Relaxed crystal structures

LiH2PO2 (C2/m), relaxed in r2SCAN+rVV10:
{"group": "C2/m", "cell": {"a": 9.423, "b": 5.246, "c": 6.295, "beta": 110.15}, "sites": [["Li", "4g", 0, 0.2502, 0], ["H", "8j", 0.1462, 0.2115, 0.5696], ["P", "4i", 0.1872, 0, 0.7172], ["O", "4i", 0.0891, 0, 0.8627], ["O", "4i", 0.3567, 0, 0.8312]]}

LiAlSi2O6 (C222), relaxed in r2SCAN+rVV10:
{"group": "C222", "cell": {"a": 5.241, "b": 9.052, "c": 5.457}, "sites": [["Li", "2a", 0, 0, 0], ["Al", "2b", 0.5, 0, 0], ["Si", "4k", 0.25, 0.25, 0.3316], ["O", "8l", 0.2789, 0.1044, 0.1635], ["O", "4h", 0, 0.2284, 0.5]]}

LiSi2BO6 (C2), relaxed in r2SCAN+rVV10:
{"group": "C2", "cell": {"a": 8.083, "b": 4.914, "c": 5.214, "beta": 91.08}, "sites": [["Li", "2a", 0, 0.972, 0], ["B", "2a", 0, 0.469, 0], ["Si", "4c", 0.2659, 0.2432, 0.3255], ["O", "4c", 0.1294, 0.2833, 0.0979], ["O", "4c", 0.9389, 0.6518, 0.2006], ["O", "4c", 0.1962, 0.0261, 0.5283]]}

LiSi2BO6 (C2/c), relaxed in r2SCAN+rVV10:
{"group": "I2/a", "cell": {"a": 8.425, "b": 5.01, "c": 10.338, "beta": 91.6}, "sites": [["Li", "4e", 0.25, 0.4963, 0], ["B", "4e", 0.25, 0.9956, 0], ["Si", "8f", 0.0122, 0.2081, 0.1632], ["O", "8f", 0.9904, 0.0133, 0.2853], ["O", "8f", 0.1812, 0.1758, 0.0953], ["O", "8f", 0.8673, 0.1868, 0.0587]]}
